Relaxed structures from a DFT study of Mo on Al's site paired with one Al vacancy in Al5Mo (R-3c)

They can include metastable forms and reference structures, such as a clean host or a free molecule. Learned potentials proposed many of the starting structures, and made any amorphous part.

A periodic cell (Al158Mo33), relaxed in r2SCAN:
191
Lattice="9.8071 5.6621 8.7374 -9.8071 5.6621 8.7374 0 -11.3243 8.7374" pbc="T T T"
Al 0.816 -1.349 2.192
Al -1.642 0.024 2.283
Al -0.004 -2.832 4.297
Al 2.451 1.417 4.301
Mo 2.445 -1.411 4.366
Al -0.069 0.035 4.431
Mo 4.91 2.833 4.374
Al -0.776 -4.245 6.548
Al 1.604 -2.781 6.546
Al -0.846 -1.458 6.537
Al -3.196 0.009 6.497
Al 1.662 0.017 6.535
Al -5.73 1.472 6.537
Al -0.9 1.495 6.464
Al -3.274 2.759 6.465
Al 1.603 -5.706 6.555
Al 4.052 -1.456 6.552
Al 4.067 1.465 6.558
Al 1.607 2.8 6.555
Al 6.519 2.8 6.565
Al -5.675 4.257 6.568
Al -4.881 0.001 8.648
Al -0.013 0.027 8.637
Al -0.041 -8.491 8.707
Mo 2.449 -7.074 8.735
Al -2.445 -4.272 8.68
Al 2.438 -4.247 8.67
Mo -0.001 -2.826 8.723
Mo 4.902 -2.832 8.736
Al 4.904 0.004 8.674
Mo -7.343 1.417 8.726
Mo -2.451 1.415 8.715
Mo 2.451 1.422 8.731
Al -2.464 4.234 8.68
Al -7.361 4.253 8.677
Al 2.455 4.259 8.677
Al 7.37 4.281 8.697
Mo -9.802 5.662 8.736
Mo -4.907 5.665 8.746
Mo -0.004 5.666 8.742
Al -0.028 -5.666 8.814
Al -2.451 -1.417 8.789
Al 2.443 -1.407 8.792
Al -4.881 2.838 8.776
Al -0.014 2.839 8.773
Al 4.913 2.844 8.811
Al 0.726 -9.898 10.929
Al 3.278 -8.459 10.924
Al 0.841 -7.124 10.903
Al 3.217 -5.661 10.919
Al -4.057 -4.196 10.905
Al 0.82 -4.215 10.916
Al 5.745 -4.204 10.921
Al -6.508 -2.876 10.917
Al -1.604 -2.898 10.903
Al 3.284 -2.877 10.915
Al -4.126 -1.414 10.908
Al 0.761 -1.411 10.904
Al 5.665 -1.415 10.918
Al -6.503 0.047 10.911
Al -1.612 0.042 10.901
Al 3.293 0.048 10.916
Al -8.96 1.374 10.915
Al -4.064 1.376 10.907
Al 0.84 1.377 10.907
Al 5.749 1.383 10.923
Al -6.59 2.843 10.912
Al -1.683 2.832 10.911
Al 3.225 2.841 10.918
Al 8.133 2.842 10.91
Al -4.065 4.294 10.92
Al 0.853 4.291 10.915
Al 5.761 4.31 10.937
Al -6.525 5.629 10.918
Al -1.61 5.614 10.917
Al 3.32 5.64 10.931
Al -3.994 -7.139 10.982
Al -1.705 -5.752 10.974
Al 5.742 7.067 11.026
Al -1.698 -8.495 11.116
Al -4.883 -5.654 13.046
Al -0.011 -5.669 13.045
Al 4.904 -5.662 13.046
Al -7.354 -1.415 13.04
Al -2.449 -1.411 13.031
Al 2.449 -1.417 13.036
Al 7.354 -1.419 13.04
Al -4.908 2.832 13.036
Al 0.004 2.834 13.035
Al 4.905 2.831 13.042
Al -2.45 7.08 13.041
Al 2.453 7.083 13.035
Mo 0.109 -8.455 13.099
Mo 7.357 -4.251 13.11
Mo -7.346 -4.246 13.103
Mo -2.453 -4.196 13.09
Mo 2.443 -4.245 13.101
Mo -9.801 -0.006 13.101
Mo -4.902 0.002 13.101
Mo -0.002 0 13.097
Mo 4.897 -0.008 13.104
Mo 7.353 4.147 13.111
Mo -2.451 4.246 13.104
Mo 2.459 4.251 13.106
Mo -2.458 -7.085 13.241
Al 2.461 -7.071 13.171
Al -4.902 -2.824 13.166
Al 0.003 -2.827 13.16
Al 4.899 -2.834 13.173
Al -7.357 1.416 13.164
Al -2.451 1.413 13.16
Al 2.455 1.418 13.164
Al 7.356 1.415 13.166
Al -4.911 5.666 13.17
Al 0.007 5.667 13.168
Al 4.969 5.695 13.179
Al -0.791 -7.076 15.276
Al 4.134 -7.07 15.299
Al -8.196 -5.62 15.294
Al -3.293 -5.643 15.279
Al 1.595 -5.631 15.292
Al 6.516 -5.613 15.307
Al -5.739 -4.29 15.298
Al -0.848 -4.293 15.295
Al 4.053 -4.285 15.298
Al 8.962 -4.283 15.306
Al -8.13 -2.839 15.3
Al -3.222 -2.846 15.283
Al 1.681 -2.836 15.29
Al 6.582 -2.838 15.294
Al -5.748 -1.377 15.289
Al -0.841 -1.382 15.284
Al 4.07 -1.386 15.3
Al 8.969 -1.379 15.286
Al -3.296 -0.042 15.286
Al 1.611 -0.047 15.284
Al 6.518 -0.046 15.284
Al -5.675 1.416 15.289
Al -0.762 1.416 15.285
Al 4.139 1.402 15.295
Al -3.299 2.875 15.285
Al 1.617 2.875 15.29
Al 6.516 2.855 15.297
Al -0.839 4.202 15.287
Al 4.078 4.206 15.278
Al -3.217 5.667 15.287
Al 1.693 5.662 15.288
Al -0.837 7.127 15.292
Al 1.628 8.46 15.284
Al -0.765 9.911 15.296
Al -4.91 -2.835 17.413
Al -0.001 -2.835 17.41
Al 4.932 -2.845 17.444
Mo 7.357 -1.419 17.438
Al -2.452 1.413 17.409
Al 2.463 1.402 17.411
Al 0.007 5.661 17.407
Mo 4.904 -5.654 17.481
Al -2.46 -4.266 17.525
Al 2.451 -4.251 17.539
Al -7.367 -4.24 17.545
Mo -2.455 -1.421 17.467
Mo 2.448 -1.42 17.467
Al -4.909 -0.001 17.535
Al 0.002 -0.004 17.533
Mo 0.002 2.826 17.474
Mo 4.903 2.823 17.47
Al -2.451 4.246 17.535
Al 2.464 4.245 17.533
Mo -2.448 7.077 17.475
Al 0.011 8.499 17.539
Al 7.366 -4.225 17.612
Al 4.922 -0.033 17.558
Al 3.311 -2.789 19.644
Al -4.139 -4.244 19.659
Al 0.772 -4.248 19.655
Al -1.609 -2.793 19.653
Al -4.065 -1.463 19.657
Al 0.849 -1.46 19.655
Al -1.683 -0.004 19.658
Al 3.25 -0.02 19.661
Al 0.855 1.451 19.657
Al -1.605 2.783 19.659
Al 0.771 4.244 19.653
Al -1.605 5.706 19.655
Mo -0.002 -2.829 21.844
Mo 4.805 -2.792 21.845
Al 0.003 0 21.781
Al -2.453 -1.413 21.91
Al 2.451 -1.406 21.902
Al 0.005 2.824 21.91

A periodic cell (Al158Mo33), relaxed in r2SCAN:
191
Lattice="9.8071 5.6621 8.7374 -9.8071 5.6621 8.7374 0 -11.3243 8.7374" pbc="T T T"
Al 0.782 1.409 2.186
Al -0.003 -2.825 4.305
Al -2.451 1.411 4.295
Al 2.466 1.407 4.299
Mo 0 -5.661 4.371
Mo 2.448 -1.411 4.378
Al -0.001 0.004 4.437
Mo 4.896 2.834 4.374
Al -0.77 -4.241 6.55
Al -3.219 -0.007 6.522
Al 1.69 0.003 6.546
Al 4.062 1.455 6.548
Al -3.287 2.796 6.536
Al 1.605 -2.779 6.558
Al -0.85 -1.442 6.55
Al 4.073 -1.445 6.556
Al -5.73 1.447 6.553
Al -0.816 1.489 6.558
Al 1.609 2.801 6.563
Al -5.666 4.241 6.552
Al -0.759 4.24 6.551
Al 4.122 4.237 6.567
Al 0.003 -8.499 8.675
Mo 2.453 -7.081 8.741
Al -2.461 -4.255 8.669
Al 2.451 -4.244 8.673
Mo -0.011 -2.826 8.738
Mo 4.901 -2.829 8.746
Al -4.897 -0.005 8.674
Al 0.001 0.034 8.652
Al 4.896 0.013 8.675
Mo -7.349 1.419 8.749
Mo -2.453 1.36 8.66
Mo 2.455 1.425 8.727
Mo 7.359 1.427 8.741
Al -7.337 4.239 8.683
Al -2.381 4.189 8.712
Al 7.341 4.242 8.671
Al 2.405 4.297 8.693
Mo -4.874 5.626 8.746
Mo -9.801 5.662 8.739
Al -0.001 -5.662 8.797
Al -2.486 -1.446 8.764
Al 2.457 -1.403 8.799
Al -4.892 2.829 8.802
Al 4.865 2.848 8.824
Al 0.073 2.96 8.913
Mo -1.632 2.457 10.832
Al -1.611 -8.457 10.915
Al 0.849 -7.129 10.916
Al -1.689 -5.671 10.918
Al 3.222 -5.667 10.92
Al -4.068 -4.211 10.922
Al 0.843 -4.196 10.918
Al -1.616 -2.898 10.921
Al 3.293 -2.863 10.919
Al -4.151 -1.427 10.921
Al 0.78 -1.408 10.912
Al 5.659 -1.399 10.921
Al -1.644 -0.105 10.899
Al -6.518 0.047 10.937
Al 3.272 0.09 10.92
Al 8.194 0.055 10.927
Al -8.953 1.383 10.93
Al -4.058 1.361 10.946
Al 0.791 1.377 10.881
Al 5.724 1.397 10.92
Al -6.536 2.836 10.936
Al 8.115 2.837 10.919
Al 3.047 2.918 10.928
Al -3.85 4.198 10.937
Al -8.946 4.293 10.925
Al 5.715 4.292 10.921
Al -6.448 5.591 10.937
Al 3.196 5.586 10.932
Al 8.195 5.613 10.914
Al -4.084 7.027 10.933
Al 0.724 6.963 10.919
Al 5.638 7.069 10.921
Al -1.132 5.042 10.95
Al 0.037 3.021 12.864
Al -4.899 -5.666 13.046
Al 0.002 -5.66 13.027
Al 4.905 -5.667 13.041
Al 2.439 -1.395 13.037
Al 7.351 -1.415 13.042
Al 4.87 2.836 13.02
Al -2.373 7.002 12.966
Al 2.466 7.078 13.038
Mo -4.901 -8.48 13.1
Mo 0.004 -8.492 13.098
Mo -7.354 -4.249 13.111
Mo -2.456 -4.246 13.105
Mo 2.457 -4.237 13.093
Mo 7.355 -4.246 13.105
Al -7.354 -1.42 13.052
Al -2.479 -1.426 13.063
Mo -4.925 -0.013 13.129
Mo -0.04 0.023 13.07
Mo 4.886 0.004 13.099
Al -2.476 1.454 13.117
Al -4.899 2.858 13.057
Mo 7.359 4.241 13.094
Al -2.448 -7.077 13.169
Al 2.461 -7.089 13.164
Al -4.905 -2.837 13.185
Al -0.003 -2.812 13.163
Al 4.899 -2.827 13.168
Al -7.353 1.425 13.178
Al 7.345 1.417 13.16
Al 2.394 1.467 13.151
Mo -2.453 4.297 13.231
Mo 2.523 4.275 13.191
Al -4.859 5.649 13.164
Al 0.088 5.69 13.203
Al 4.902 5.666 13.162
Al -0.781 1.484 15.233
Al -8.193 -5.626 15.295
Al -3.261 -5.635 15.316
Al 1.624 -5.61 15.256
Al 6.505 -5.626 15.285
Al -5.732 -4.305 15.304
Al -0.847 -4.267 15.269
Al 4.058 -4.285 15.287
Al 8.963 -4.295 15.292
Al -8.11 -2.843 15.301
Al -3.209 -2.849 15.32
Al 1.667 -2.833 15.288
Al 6.585 -2.834 15.29
Al -5.731 -1.381 15.312
Al 4.042 -1.367 15.282
Al 8.961 -1.371 15.289
Al -0.839 -1.348 15.283
Al -8.191 -0.047 15.292
Al -3.28 -0.029 15.281
Al 1.587 -0.026 15.272
Al 6.5 -0.047 15.283
Al -5.672 1.42 15.297
Al 4.108 1.422 15.272
Al -3.29 2.874 15.307
Al 1.593 2.883 15.279
Al 6.499 2.856 15.269
Al -0.823 4.223 15.3
Al 4.074 4.197 15.302
Al -3.225 5.687 15.313
Al 1.711 5.672 15.329
Al -0.846 7.11 15.283
Al -3.293 8.444 15.278
Al 1.619 8.451 15.297
Al -0.768 9.906 15.294
Mo 0.012 -5.585 17.365
Al -4.869 -2.86 17.427
Al -0.014 -2.83 17.412
Al 4.891 -2.83 17.408
Al -2.438 1.413 17.4
Al 2.443 1.418 17.405
Al 0.003 5.675 17.418
Mo 4.9 -5.651 17.473
Al 2.426 -4.236 17.545
Al 7.344 -4.248 17.538
Mo -2.451 -1.401 17.471
Mo 2.449 -1.404 17.467
Mo 7.354 -1.415 17.47
Al -4.896 -0.004 17.543
Al -0.008 0.008 17.523
Al 4.893 -0.002 17.53
Mo 0.003 2.841 17.477
Mo 4.895 2.814 17.473
Al 0.005 8.499 17.546
Al -7.338 -4.265 17.55
Al -2.399 -4.343 17.621
Al 2.459 4.243 17.554
Al -2.452 4.253 17.552
Al 0.837 -1.487 19.646
Al -6.49 -2.803 19.656
Al -1.609 -2.809 19.66
Al 3.276 -2.801 19.655
Al -4.054 -1.475 19.66
Al 5.74 -1.466 19.652
Al -1.683 -0.014 19.661
Al 3.216 -0.007 19.661
Al 0.839 1.449 19.657
Al -4.055 1.457 19.657
Al -1.608 2.785 19.661
Al 3.287 2.78 19.665
Al 0.765 4.249 19.665
Al 0.005 -0.008 21.777
Mo 0.013 -2.813 21.85
Al -2.45 -1.441 21.907
Al 2.453 -1.42 21.906
Al 0.003 2.827 21.911

A periodic cell (Al158Mo33), relaxed in r2SCAN:
191
Lattice="9.8071 5.6621 8.7374 -9.8071 5.6621 8.7374 0 -11.3243 8.7374" pbc="T T T"
Al 0.849 -1.357 2.18
Al -1.612 -0.007 2.195
Al -0.001 -2.812 4.304
Al -2.505 1.437 4.348
Al 2.434 1.414 4.304
Mo -2.458 -1.401 4.369
Mo 2.45 -1.412 4.366
Mo -0.015 2.819 4.367
Mo 4.898 2.828 4.372
Al -0.034 0.027 4.46
Al -5.651 1.512 6.538
Al 4.044 1.461 6.55
Al -5.442 4.176 6.545
Al 1.604 -5.709 6.557
Al -0.77 -4.238 6.551
Al -3.286 -2.753 6.558
Al 1.601 -2.782 6.552
Al 4.048 -1.455 6.557
Al -0.849 -1.434 6.559
Al 1.648 0.01 6.555
Al -3.222 0.092 6.586
Al -1.02 1.597 6.585
Al 1.551 2.787 6.555
Al 6.513 2.787 6.553
Al 4.126 4.243 6.55
Al -2.487 4.13 8.601
Al -7.299 4.234 8.644
Al -0.015 -8.491 8.682
Mo 2.443 -7.083 8.739
Al -2.446 -4.257 8.68
Al 2.434 -4.252 8.677
Mo -0.001 -2.838 8.737
Mo 4.899 -2.833 8.741
Al -4.885 0.008 8.681
Al -0.016 0.022 8.661
Al 4.901 0.005 8.672
Mo -7.347 1.409 8.736
Mo 2.445 1.422 8.736
Mo 7.36 1.422 8.738
Al 2.443 4.247 8.67
Al 7.363 4.26 8.672
Mo -4.89 5.651 8.747
Al -0.029 -5.665 8.817
Al -2.445 -1.419 8.807
Al 2.44 -1.412 8.797
Mo -2.425 1.354 8.84
Al -4.824 2.788 8.76
Al 4.902 2.835 8.796
Al -0.033 2.851 8.795
Al 0.741 -9.902 10.916
Al -4.031 -7.087 10.913
Al 0.838 -7.13 10.916
Al 3.209 -5.673 10.925
Al -4.065 -4.175 10.902
Al 0.815 -4.224 10.928
Al -6.509 -2.866 10.92
Al -1.607 -2.896 10.92
Al 3.28 -2.885 10.919
Al -4.119 -1.402 10.92
Al 0.765 -1.42 10.916
Al 5.664 -1.417 10.919
Al -6.508 0.045 10.926
Al -1.605 0.023 10.944
Al 3.291 0.047 10.919
Al -8.955 1.383 10.922
Al 0.827 1.374 10.916
Al 5.748 1.375 10.918
Al -6.564 2.843 10.9
Al -1.679 2.824 10.938
Al 3.216 2.834 10.92
Al 8.127 2.851 10.92
Al -4.057 4.276 10.92
Al 0.848 4.285 10.924
Al 5.744 4.29 10.915
Al -6.512 5.622 10.919
Al -1.622 5.585 10.893
Al 3.295 5.629 10.917
Al -4.131 7.07 10.923
Al 0.767 7.073 10.926
Al -1.679 -8.414 10.976
Al -1.728 -5.734 10.984
Al -4.063 1.368 10.95
Al 4.9 -5.669 13.04
Al -4.882 -5.641 13.042
Al -7.355 -1.416 13.047
Al -2.455 -1.422 13.046
Al 2.45 -1.418 13.038
Al 7.358 -1.411 13.036
Al -4.908 2.834 13.048
Al 0.007 2.831 13.045
Al 4.907 2.84 13.042
Al -2.441 7.069 13.035
Al 2.464 7.084 13.036
Al -0.046 -5.684 13.053
Mo -7.336 -4.258 13.103
Mo 2.438 -4.256 13.104
Mo -2.459 -4.209 13.095
Mo -9.804 0.004 13.102
Mo -4.909 -0.004 13.122
Mo 0.005 -0.006 13.113
Mo 4.904 0.001 13.099
Mo -2.45 4.246 13.111
Mo 2.458 4.248 13.106
Mo 0.004 8.492 13.105
Mo -2.563 -7.133 13.244
Al 2.44 -7.087 13.174
Al -4.906 -2.825 13.172
Al 0.001 -2.829 13.166
Al 4.897 -2.836 13.165
Al -7.355 1.42 13.17
Al -2.449 1.408 13.187
Al 2.455 1.416 13.166
Al 7.356 1.431 13.17
Al -4.909 5.663 13.171
Al 0.007 5.665 13.171
Al 4.906 5.67 13.169
Al -0.81 -7.032 15.281
Al -8.172 -5.641 15.291
Al -3.246 -5.632 15.289
Al 1.585 -5.631 15.291
Al 6.515 -5.617 15.286
Al -5.73 -4.318 15.301
Al -0.834 -4.269 15.303
Al 4.051 -4.297 15.283
Al -8.116 -2.852 15.295
Al -3.222 -2.853 15.293
Al 1.683 -2.834 15.288
Al 6.59 -2.832 15.273
Al -5.749 -1.385 15.299
Al -0.841 -1.377 15.293
Al 4.067 -1.369 15.284
Al 8.97 -1.373 15.279
Al -3.299 -0.047 15.299
Al 1.612 -0.044 15.288
Al 6.518 -0.032 15.276
Al -5.675 1.415 15.298
Al -0.758 1.418 15.296
Al 4.145 1.425 15.283
Al -3.299 2.878 15.296
Al 1.619 2.884 15.291
Al -0.836 4.206 15.292
Al 4.078 4.227 15.291
Al -3.216 5.668 15.289
Al 1.719 5.681 15.284
Al -0.829 7.127 15.291
Al 1.647 8.457 15.285
Al -0.756 9.906 15.288
Al -4.905 -2.846 17.415
Al 0.006 -2.83 17.421
Al 4.911 -2.826 17.397
Mo 7.357 -1.413 17.43
Al -2.451 1.411 17.415
Al 2.46 1.414 17.408
Al 0.014 5.666 17.409
Mo -9.8 -5.661 17.468
Mo 4.904 -5.665 17.461
Mo 0.019 -5.646 17.493
Al -7.354 -4.258 17.538
Al -2.449 -4.289 17.532
Al 2.45 -4.252 17.531
Al 7.369 -4.228 17.545
Mo -2.454 -1.427 17.472
Mo 2.451 -1.417 17.463
Al -4.911 -0.007 17.543
Al 0.005 -0.004 17.54
Al 4.915 -0.001 17.532
Mo 0.007 2.83 17.477
Mo 4.904 2.83 17.469
Al -2.448 4.25 17.539
Al 2.464 4.253 17.535
Al 0.02 8.504 17.537
Al 5.665 -4.262 19.624
Al 3.303 -2.776 19.636
Al -6.518 -2.8 19.657
Al -1.603 -2.803 19.653
Al -4.061 -1.471 19.66
Al 0.86 -1.46 19.665
Al -1.682 -0.01 19.66
Al 3.24 -0.007 19.65
Al -4.06 1.456 19.658
Al 0.854 1.457 19.662
Al -1.604 2.782 19.658
Al 0.77 4.251 19.657
Al -1.602 5.717 19.656
Mo 4.92 -2.818 21.764
Al 0.014 -0.007 21.782
Mo -2.448 1.41 21.838
Al -2.448 -1.421 21.905
Al 2.486 -1.412 21.921
Al 0.007 2.827 21.906
Al -0.832 1.369 24.025

A periodic cell (Al158Mo33), relaxed in r2SCAN:
191
Lattice="9.8071 5.6621 8.7374 -9.8071 5.6621 8.7374 0 -11.3243 8.7374" pbc="T T T"
Al -1.596 -0.045 2.18
Al 0.792 1.41 2.179
Al 0.011 -2.827 4.294
Al -2.459 1.419 4.289
Al 2.484 1.387 4.272
Mo 0.002 -5.659 4.368
Al 0.011 -0.003 4.421
Mo -0.001 2.827 4.364
Al -0.763 -4.247 6.545
Al 1.618 -2.791 6.542
Al -0.849 -1.452 6.542
Al -3.237 -0.015 6.522
Al 1.693 -0.007 6.534
Al -0.851 1.447 6.53
Al 4.064 1.446 6.532
Al -0.842 -7.032 6.554
Al -5.728 1.479 6.574
Al -3.307 2.813 6.558
Al 1.586 2.773 6.558
Al 6.509 2.798 6.558
Al -0.82 4.208 6.609
Al 4.115 4.235 6.561
Al 0.002 -0.005 8.643
Mo -2.491 1.351 8.62
Al 0.01 -8.497 8.673
Mo 2.449 -7.073 8.733
Al 2.459 -4.252 8.664
Al -2.451 -4.242 8.668
Mo -4.905 -2.827 8.737
Mo 0.002 -2.843 8.722
Mo 4.903 -2.837 8.742
Al 4.903 0 8.68
Al -4.894 0.051 8.679
Mo 2.472 1.398 8.716
Mo 7.353 1.427 8.75
Al -7.336 4.243 8.672
Al 2.402 4.222 8.686
Al 7.349 4.25 8.676
Mo 4.883 5.662 8.741
Al 0.004 -5.662 8.797
Al -2.455 -1.406 8.784
Al 2.455 -1.423 8.792
Al -0.076 2.781 8.822
Al 4.891 2.83 8.803
Mo -0.015 5.655 8.755
Al -4.922 2.906 8.856
Al -2.564 4.143 8.886
Al -1.601 -8.45 10.914
Al -4.059 -7.119 10.918
Al 0.846 -7.123 10.921
Al -1.684 -5.656 10.917
Al 3.217 -5.674 10.924
Al -4.056 -4.177 10.917
Al 0.834 -4.198 10.922
Al 5.742 -4.211 10.925
Al -6.503 -2.862 10.924
Al -1.613 -2.856 10.906
Al 3.284 -2.878 10.919
Al 0.744 -1.387 10.897
Al 5.658 -1.417 10.93
Al -4.115 -1.341 10.902
Al 3.277 0.048 10.912
Al -6.476 0.064 10.918
Al -1.623 0.129 10.867
Al 8.203 0.052 10.931
Al -8.941 1.379 10.926
Al 0.822 1.402 10.893
Al 5.739 1.376 10.926
Al -3.948 1.537 10.905
Al -6.542 2.8 10.92
Al 3.203 2.837 10.921
Al 8.124 2.837 10.921
Al -8.92 4.294 10.913
Al 5.738 4.294 10.919
Al -6.364 5.511 10.905
Al 3.266 5.614 10.925
Al -4.133 6.973 10.909
Al 0.724 7.046 10.941
Al 0.79 4.275 10.974
Al -1.713 5.544 10.958
Mo -1.517 2.87 11.106
Al 4.899 -5.673 13.043
Al -4.892 -5.648 13.03
Al -7.343 -1.405 13.039
Al -2.449 -1.386 13.021
Al 2.43 -1.414 13.035
Al 7.351 -1.414 13.046
Al 4.898 2.84 13.043
Al -4.837 2.912 12.965
Al -2.452 7.064 13.046
Al 2.452 7.088 13.046
Mo 4.905 -8.487 13.107
Al -0.008 -5.672 13.051
Mo -2.444 -4.233 13.093
Mo 2.443 -4.247 13.106
Mo 7.348 -4.245 13.109
Mo -4.892 -0.002 13.11
Mo -0.016 0.031 13.088
Mo 4.884 0.003 13.103
Al 0.07 2.869 13.112
Mo -7.331 4.244 13.101
Mo 7.356 4.241 13.093
Mo 2.475 4.264 13.128
Al -4.839 5.635 13.148
Al -2.445 -7.077 13.179
Al 2.446 -7.096 13.17
Al -4.883 -2.805 13.161
Al -0.007 -2.823 13.158
Al 4.892 -2.836 13.172
Al -7.323 1.427 13.162
Al -2.469 1.448 13.152
Al 2.444 1.427 13.163
Al 7.353 1.418 13.166
Mo -2.388 4.27 13.226
Al 0.001 5.683 13.2
Al 4.89 5.676 13.171
Al -5.678 -7.065 15.27
Al -8.187 -5.615 15.291
Al -3.263 -5.646 15.304
Al 1.584 -5.637 15.294
Al 6.499 -5.62 15.291
Al -5.733 -4.275 15.266
Al -0.845 -4.3 15.289
Al 4.041 -4.3 15.293
Al 8.959 -4.29 15.29
Al -8.111 -2.828 15.29
Al -3.218 -2.845 15.292
Al 1.673 -2.833 15.29
Al 6.583 -2.831 15.291
Al -5.733 -1.367 15.289
Al -0.844 -1.368 15.287
Al 4.048 -1.369 15.287
Al -8.185 -0.039 15.28
Al -3.284 -0.043 15.286
Al 1.597 -0.037 15.288
Al 6.505 -0.044 15.287
Al -5.653 1.437 15.263
Al -0.776 1.445 15.297
Al 4.131 1.428 15.288
Al -3.285 2.873 15.317
Al 1.631 2.885 15.316
Al 6.511 2.869 15.284
Al -5.725 4.211 15.287
Al -0.82 4.217 15.337
Al 4.066 4.225 15.302
Al -3.208 5.675 15.32
Al 1.695 5.679 15.303
Al -0.846 7.118 15.301
Al 1.605 8.463 15.29
Mo -4.931 -5.621 17.387
Al -4.898 -2.844 17.405
Al -0.016 -2.845 17.417
Al 4.889 -2.832 17.408
Al -2.45 1.411 17.418
Al 2.451 1.418 17.419
Al 0.008 5.677 17.423
Al -7.338 -4.264 17.548
Al -2.469 -4.298 17.543
Al 2.421 -4.253 17.544
Al 7.35 -4.247 17.536
Mo -2.447 -1.42 17.475
Mo 2.446 -1.414 17.473
Mo 7.351 -1.415 17.472
Al -4.904 -0.008 17.539
Al -0.003 0 17.538
Al 4.903 0.005 17.536
Mo 0.004 2.834 17.498
Mo 2.424 7.071 17.462
Al 0.003 8.501 17.545
Al -2.451 4.251 17.563
Al 2.463 4.263 17.552
Al 5.658 -4.246 19.653
Al -6.504 -2.81 19.652
Al -1.626 -2.813 19.659
Al 3.281 -2.791 19.657
Al -4.061 -1.497 19.654
Al 0.829 -1.47 19.654
Al -1.691 -0.012 19.664
Al 3.219 0.001 19.66
Al 0.843 1.458 19.663
Al -1.609 2.783 19.67
Al 0.778 4.254 19.664
Mo 4.898 -2.825 21.833
Al -0.005 0.002 21.78
Mo 2.448 1.422 21.838
Mo -0.008 -2.816 21.85
Al -2.458 -1.424 21.905
Al 2.446 -1.409 21.905
Al 0.005 2.835 21.91
Al -0.773 -1.41 24.028
Mo 0 0.002 26.207
